Relaxed crystal structures

YNi12 (I4/mmm), relaxed in r2SCAN:
{"group": "I4/mmm", "cell": {"a": 8.139, "c": 4.643}, "sites": [["Y", "2a", 0, 0, 0], ["Ni", "8f", 0.25, 0.25, 0.25], ["Ni", "8i", 0.3559, 0, 0], ["Ni", "8j", 0.2751, 0.5, 0]]}

YCo4Ni8 (I4/mmm), relaxed in r2SCAN:
{"group": "I4/mmm", "cell": {"a": 8.191, "c": 4.614}, "sites": [["Y", "2a", 0, 0, 0], ["Ni", "8f", 0.25, 0.25, 0.25], ["Co", "8i", 0.3632, 0, 0], ["Ni", "8j", 0.2754, 0.5, 0]]}

YNi12 (I4/mmm), relaxed in PBE:
{"group": "I4/mmm", "cell": {"a": 8.208, "c": 4.704}, "sites": [["Y", "2a", 0, 0, 0], ["Ni", "8f", 0.25, 0.25, 0.25], ["Ni", "8i", 0.3547, 0, 0], ["Ni", "8j", 0.2757, 0.5, 0]]}
